Relaxed structures: P-4m2 AlGaAs2(100) [zincblende (110)] on Fm-3m CaO(100)

3 cells of AlGaAs2(100) on 6 of CaO(100), with [011] along [011]; the film is strained by +3.8% and −2.3% in the plane and −0.1% along its normal. The learned potential PET-MAD placed the film on the substrate, for up to three pairs of terminations. DFT then relaxed up to 6 Å on each side of the interface, with the rest of the substrate held and the rest of the film rigid, and the same atoms of each slab alone.

The interface (18 Al, 36 As, 48 Ca, 18 Ga and 48 O atoms), relaxed in r2SCAN+rVV10:
168
Lattice="6.7783 0 0 0 10.1675 0 0 0 56" pbc="T T F"
Ca 1.696 1.692 7.209
Ca 5.085 1.692 7.209
O -0.001 3.386 7.24
O 3.389 3.386 7.24
Ca 1.696 5.081 7.209
Ca 5.085 5.081 7.209
O -0.001 6.775 7.24
O 3.389 6.775 7.24
Ca 1.696 8.47 7.209
Ca 5.085 8.47 7.209
O -0.001 10.165 7.24
O 3.389 10.165 7.24
O 1.694 1.694 9.585
O 5.083 1.694 9.585
Ca 0.001 3.388 9.575
Ca 3.39 3.388 9.575
O 1.694 5.084 9.585
O 5.083 5.084 9.585
Ca 0.001 6.777 9.575
Ca 3.39 6.777 9.575
O 1.694 8.473 9.585
O 5.083 8.473 9.585
Ca 0.001 10.166 9.575
Ca 3.39 10.166 9.575
O 0 0 11.966
O 3.389 0 11.966
Ca 1.695 1.695 11.966
Ca 5.084 1.695 11.966
O 0 3.389 11.966
O 3.389 3.389 11.966
Ca 1.695 5.084 11.966
Ca 5.084 5.084 11.966
O 0 6.778 11.966
O 3.389 6.778 11.966
Ca 1.695 8.473 11.966
Ca 5.084 8.473 11.966
Ca 0 0 14.363
Ca 3.389 0 14.363
O 1.695 1.695 14.363
O 5.084 1.695 14.363
Ca 0 3.389 14.363
Ca 3.389 3.389 14.363
O 1.695 5.084 14.363
O 5.084 5.084 14.363
Ca 0 6.778 14.363
Ca 3.389 6.778 14.363
O 1.695 8.473 14.363
O 5.084 8.473 14.363
O 0 0 16.76
O 3.389 0 16.76
Ca 1.695 1.695 16.76
Ca 5.084 1.695 16.76
O 0 3.389 16.76
O 3.389 3.389 16.76
Ca 1.695 5.084 16.76
Ca 5.084 5.084 16.76
O 0 6.778 16.76
O 3.389 6.778 16.76
Ca 1.695 8.473 16.76
Ca 5.084 8.473 16.76
Ca 0 0 19.156
Ca 3.389 0 19.156
O 1.695 1.695 19.156
O 5.084 1.695 19.156
Ca 0 3.389 19.156
Ca 3.389 3.389 19.156
O 1.695 5.084 19.156
O 5.084 5.084 19.156
Ca 0 6.778 19.156
Ca 3.389 6.778 19.156
O 1.695 8.473 19.156
O 5.084 8.473 19.156
Ca 5.087 1.698 21.534
Ca 1.71 5.085 21.49
Ca 1.661 8.468 21.539
Ca 5.087 8.463 21.463
Ca 1.705 1.71 21.557
O 0.061 3.435 21.551
O 3.361 3.415 21.569
Ca 5.093 5.086 21.578
O 3.383 6.786 21.593
O 6.774 6.777 21.578
O 3.427 10.136 21.56
O 6.725 10.137 21.551
O 5.184 1.693 23.746
O 1.602 8.518 23.717
O 1.679 1.693 23.84
O 5.092 5.188 23.789
Ca 3.268 0.045 23.945
Ca 0.025 3.358 23.943
Ca 0.036 0.067 24.032
Ca 3.359 6.734 24.01
Ca 3.571 3.28 24.183
Ca 6.731 6.838 24.252
O 1.904 4.966 24.635
O 4.923 8.365 24.778
Al 1.719 5.164 26.451
Al 4.303 8.556 26.491
As 4.108 0.869 26.649
As 1.938 7.622 26.612
As 6.248 4.204 26.681
Al 6.162 1.894 27.27
As 2.963 4.198 28.477
As 5.35 7.58 28.532
As 0.861 0.688 28.703
Ga 3.074 1.713 28.691
Ga 5.231 5.093 28.691
Ga 0.898 8.319 28.665
As 6.426 4.182 30.637
Al 1.94 5.037 30.583
Al 4.244 8.448 30.583
As 4.203 0.786 30.655
Al 6.467 1.679 30.659
As 1.981 7.531 30.684
As 0.801 0.789 32.632
Ga 3.08 1.666 32.633
As 3.06 4.179 32.632
Ga 5.34 5.056 32.633
As 5.32 7.568 32.632
Ga 0.821 8.445 32.633
As 4.203 0.773 34.629
Al 6.466 1.666 34.629
As 6.463 4.162 34.629
Al 1.947 5.055 34.629
As 1.944 7.551 34.629
Al 4.207 8.444 34.629
As 0.801 0.789 36.626
Ga 3.08 1.666 36.626
As 3.06 4.179 36.626
Ga 5.34 5.056 36.626
As 5.32 7.568 36.626
Ga 0.821 8.445 36.626
As 4.203 0.773 38.622
Al 6.466 1.666 38.622
As 6.463 4.162 38.622
Al 1.947 5.055 38.622
As 1.944 7.551 38.622
Al 4.207 8.444 38.622
As 0.801 0.789 40.619
Ga 3.08 1.666 40.62
As 3.06 4.179 40.619
Ga 5.34 5.056 40.62
As 5.32 7.568 40.619
Ga 0.821 8.445 40.62
As 4.203 0.773 42.616
Al 6.466 1.666 42.615
As 6.463 4.162 42.616
Al 1.947 5.055 42.615
As 1.944 7.551 42.616
Al 4.207 8.444 42.615
As 0.774 0.792 44.631
Ga 3.063 1.668 44.592
As 3.034 4.181 44.631
Ga 5.322 5.057 44.592
As 5.293 7.571 44.631
Ga 0.803 8.446 44.592
As 4.204 0.759 46.588
As 6.463 4.148 46.588
As 1.944 7.538 46.588
Al 6.471 1.648 46.7
Al 1.952 5.038 46.7
Al 4.211 8.427 46.7
Ga 2.732 1.902 48.14
Ga 4.991 5.291 48.14
Ga 0.472 8.681 48.14
As 0.654 0.858 48.829
As 2.914 4.248 48.829
As 5.173 7.637 48.829

The strained slab of P-4m2 AlGaAs2(100) [zincblende (110)] alone (18 Al, 36 As and 18 Ga atoms), relaxed in r2SCAN+rVV10:
72
Lattice="6.7783 0 0 0 10.1675 0 0 0 35.84" pbc="T T F"
As 4.038 0.876 6.709
As 6.298 4.265 6.709
As 1.779 7.655 6.709
Al 6.123 1.914 7.364
Al 1.605 5.303 7.364
Al 3.864 8.692 7.364
As 0.808 0.789 8.933
Ga 3.093 1.666 8.851
As 3.067 4.178 8.933
Ga 5.352 5.055 8.851
As 5.327 7.567 8.933
Ga 0.833 8.444 8.852
As 4.188 0.813 10.91
Al 6.47 1.696 10.941
As 6.448 4.202 10.91
Al 1.95 5.085 10.941
As 1.929 7.591 10.91
Al 4.21 8.474 10.941
As 0.806 0.805 12.926
Ga 3.085 1.681 12.927
As 3.065 4.194 12.926
Ga 5.344 5.071 12.927
As 5.324 7.583 12.926
Ga 0.825 8.46 12.927
As 4.208 0.788 14.923
Al 6.471 1.681 14.923
As 6.467 4.177 14.923
Al 1.952 5.071 14.923
As 1.948 7.566 14.923
Al 4.211 8.46 14.923
As 0.806 0.805 16.919
Ga 3.085 1.681 16.92
As 3.065 4.194 16.919
Ga 5.344 5.071 16.92
As 5.324 7.583 16.919
Ga 0.825 8.46 16.92
As 4.208 0.788 18.916
Al 6.471 1.681 18.916
As 6.467 4.177 18.916
Al 1.952 5.071 18.916
As 1.948 7.566 18.916
Al 4.211 8.46 18.916
As 0.806 0.805 20.913
Ga 3.085 1.681 20.913
As 3.065 4.194 20.913
Ga 5.344 5.071 20.913
As 5.324 7.583 20.913
Ga 0.825 8.46 20.913
As 4.208 0.788 22.909
Al 6.471 1.681 22.909
As 6.467 4.177 22.909
Al 1.952 5.071 22.909
As 1.948 7.566 22.909
Al 4.211 8.46 22.909
As 0.779 0.807 24.924
Ga 3.067 1.683 24.886
As 3.039 4.197 24.924
Ga 5.327 5.072 24.886
As 5.298 7.586 24.924
Ga 0.808 8.461 24.886
As 4.208 0.774 26.882
As 6.468 4.164 26.882
As 1.949 7.553 26.882
Al 6.475 1.664 26.993
Al 1.956 5.053 26.993
Al 4.216 8.442 26.993
Ga 2.736 1.917 28.434
Ga 4.996 5.307 28.434
Ga 0.477 8.696 28.434
As 0.659 0.874 29.123
As 2.919 4.263 29.123
As 5.178 7.652 29.123

The interface (18 Al, 36 As, 48 Ca, 18 Ga and 48 O atoms), relaxed in r2SCAN+rVV10:
168
Lattice="6.7783 0 0 0 10.1675 0 0 0 56" pbc="T T F"
Ca 1.696 1.692 7.086
Ca 5.085 1.692 7.086
O -0.001 3.386 7.117
O 3.389 3.386 7.117
Ca 1.696 5.081 7.086
Ca 5.085 5.081 7.086
O -0.001 6.775 7.117
O 3.389 6.775 7.117
Ca 1.696 8.47 7.086
Ca 5.085 8.47 7.086
O -0.001 10.165 7.117
O 3.389 10.165 7.117
O 1.694 1.694 9.462
O 5.083 1.694 9.462
Ca 0.001 3.388 9.452
Ca 3.39 3.388 9.452
O 1.694 5.084 9.462
O 5.083 5.084 9.462
Ca 0.001 6.777 9.452
Ca 3.39 6.777 9.452
O 1.694 8.473 9.462
O 5.083 8.473 9.462
Ca 0.001 10.166 9.452
Ca 3.39 10.166 9.452
O 0 0 11.844
O 3.389 0 11.844
Ca 1.695 1.695 11.844
Ca 5.084 1.695 11.844
O 0 3.389 11.844
O 3.389 3.389 11.844
Ca 1.695 5.084 11.844
Ca 5.084 5.084 11.844
O 0 6.778 11.844
O 3.389 6.778 11.844
Ca 1.695 8.473 11.844
Ca 5.084 8.473 11.844
Ca 0 0 14.241
Ca 3.389 0 14.241
O 1.695 1.695 14.241
O 5.084 1.695 14.241
Ca 0 3.389 14.241
Ca 3.389 3.389 14.241
O 1.695 5.084 14.241
O 5.084 5.084 14.241
Ca 0 6.778 14.241
Ca 3.389 6.778 14.241
O 1.695 8.473 14.241
O 5.084 8.473 14.241
O 0 0 16.637
O 3.389 0 16.637
Ca 1.695 1.695 16.637
Ca 5.084 1.695 16.637
O 0 3.389 16.637
O 3.389 3.389 16.637
Ca 1.695 5.084 16.637
Ca 5.084 5.084 16.637
O 0 6.778 16.637
O 3.389 6.778 16.637
Ca 1.695 8.473 16.637
Ca 5.084 8.473 16.637
Ca 0 0 19.034
Ca 3.389 0 19.034
O 1.695 1.695 19.034
O 5.084 1.695 19.034
Ca 0 3.389 19.034
Ca 3.389 3.389 19.034
O 1.695 5.084 19.034
O 5.084 5.084 19.034
Ca 0 6.778 19.034
Ca 3.389 6.778 19.034
O 1.695 8.473 19.034
O 5.084 8.473 19.034
Ca 5.09 1.687 21.342
O 3.424 0.035 21.448
Ca 1.687 1.691 21.449
Ca 1.691 5.086 21.426
Ca 5.083 5.082 21.407
O 0.019 6.784 21.4
O 3.376 6.773 21.422
Ca 1.697 8.475 21.427
Ca 5.094 8.479 21.438
O 6.751 0.029 21.471
O 3.419 3.358 21.455
O 6.745 3.355 21.451
O 5.105 5.075 23.637
O 1.683 1.762 23.685
O 1.739 8.46 23.715
O 5.071 8.49 23.715
O 1.675 5.068 23.756
Ca 3.418 6.764 23.817
Ca 6.768 6.78 23.779
Ca 3.37 10.101 23.844
Ca 0.023 3.434 23.867
Ca 3.318 3.469 23.864
Ca 0.088 10.096 23.995
O 5.111 1.568 24.613
Ga 4.649 1.68 26.469
As 2.325 0.651 26.61
As 4.608 4.184 26.634
As 0.141 7.48 26.709
Ga 6.72 5.134 27.273
Ga 2.232 8.518 27.303
As 5.818 0.679 28.556
Al 1.354 1.447 28.692
Al 5.882 8.366 28.735
As 1.388 3.957 28.782
Al 3.654 4.863 28.758
As 3.666 7.359 28.829
As 2.472 0.642 30.733
Ga 4.776 1.489 30.669
As 0.212 7.431 30.735
As 4.747 3.999 30.764
Ga 0.231 4.914 30.765
Ga 2.485 8.315 30.782
As 5.883 0.629 32.737
Al 1.367 1.522 32.737
As 1.364 4.018 32.737
Al 3.626 4.912 32.737
As 3.623 7.407 32.737
Al 5.886 8.301 32.737
As 2.48 0.646 34.733
Ga 4.76 1.523 34.734
As 4.74 4.035 34.733
Ga 0.241 4.912 34.734
As 0.221 7.424 34.733
Ga 2.5 8.301 34.734
As 5.883 0.629 36.73
Al 1.367 1.522 36.73
As 1.364 4.018 36.73
Al 3.626 4.912 36.73
As 3.623 7.407 36.73
Al 5.886 8.301 36.73
As 2.48 0.646 38.727
Ga 4.76 1.523 38.727
As 4.74 4.035 38.727
Ga 0.241 4.912 38.727
As 0.221 7.424 38.727
Ga 2.5 8.301 38.727
As 5.883 0.629 40.723
Al 1.367 1.522 40.723
As 1.364 4.018 40.723
Al 3.626 4.912 40.723
As 3.623 7.407 40.723
Al 5.886 8.301 40.723
As 2.48 0.646 42.72
Ga 4.76 1.523 42.721
As 4.74 4.035 42.72
Ga 0.241 4.912 42.721
As 0.221 7.424 42.72
Ga 2.5 8.301 42.721
As 5.87 0.653 44.728
Al 1.366 1.54 44.705
As 1.351 4.043 44.728
Al 3.625 4.929 44.705
As 3.611 7.432 44.728
Al 5.885 8.318 44.705
As 2.485 0.629 46.704
As 4.744 4.018 46.704
As 0.225 7.407 46.704
Ga 4.768 1.506 46.789
Ga 0.249 4.895 46.789
Ga 2.508 8.284 46.789
Al 1.019 1.746 48.278
Al 3.279 5.135 48.278
Al 5.538 8.524 48.278
As 5.711 0.71 48.931
As 1.192 4.099 48.931
As 3.451 7.489 48.931

The strained slab of P-4m2 AlGaAs2(100) [zincblende (110)] alone (18 Al, 36 As and 18 Ga atoms), relaxed in r2SCAN+rVV10:
72
Lattice="6.7783 0 0 0 10.1675 0 0 0 35.84" pbc="T T F"
As 2.353 0.726 6.721
As 4.612 4.114 6.72
As 0.094 7.504 6.721
Ga 4.433 1.766 7.404
Ga 6.692 5.156 7.404
Ga 2.173 8.545 7.404
Al 1.39 1.514 8.849
Al 3.649 4.903 8.849
Al 5.909 8.292 8.85
As 5.897 0.624 8.955
As 1.377 4.014 8.955
As 3.637 7.402 8.955
As 2.473 0.656 10.91
As 4.732 4.045 10.91
As 0.214 7.434 10.91
Ga 4.758 1.534 10.955
Ga 0.239 4.923 10.955
Ga 2.499 8.313 10.955
As 5.894 0.636 12.928
Al 1.379 1.53 12.928
As 1.375 4.026 12.928
Al 3.638 4.919 12.928
As 3.635 7.415 12.928
Al 5.898 8.308 12.928
As 2.492 0.653 14.925
Ga 4.771 1.53 14.926
As 4.752 4.042 14.925
Ga 0.252 4.919 14.926
As 0.233 7.432 14.925
Ga 2.512 8.308 14.926
As 5.894 0.636 16.922
Al 1.379 1.53 16.922
As 1.375 4.026 16.922
Al 3.638 4.919 16.922
As 3.635 7.415 16.922
Al 5.898 8.308 16.922
As 2.492 0.653 18.918
Ga 4.771 1.53 18.919
As 4.752 4.042 18.918
Ga 0.252 4.919 18.919
As 0.233 7.432 18.918
Ga 2.512 8.308 18.919
As 5.894 0.636 20.915
Al 1.379 1.53 20.915
As 1.375 4.026 20.915
Al 3.638 4.919 20.915
As 3.635 7.415 20.915
Al 5.898 8.308 20.915
As 2.492 0.653 22.912
Ga 4.771 1.53 22.912
As 4.752 4.042 22.912
Ga 0.252 4.919 22.912
As 0.233 7.432 22.912
Ga 2.512 8.308 22.912
As 5.882 0.661 24.92
Al 1.377 1.547 24.896
As 1.363 4.05 24.92
Al 3.637 4.936 24.896
As 3.622 7.439 24.92
Al 5.896 8.325 24.896
As 2.496 0.636 26.896
As 4.756 4.025 26.896
As 0.237 7.414 26.896
Ga 4.779 1.513 26.981
Ga 0.261 4.902 26.981
Ga 2.52 8.292 26.981
Al 1.031 1.753 28.47
Al 3.291 5.142 28.47
Al 5.55 8.531 28.47
As 5.723 0.718 29.122
As 1.204 4.107 29.122
As 3.463 7.496 29.122
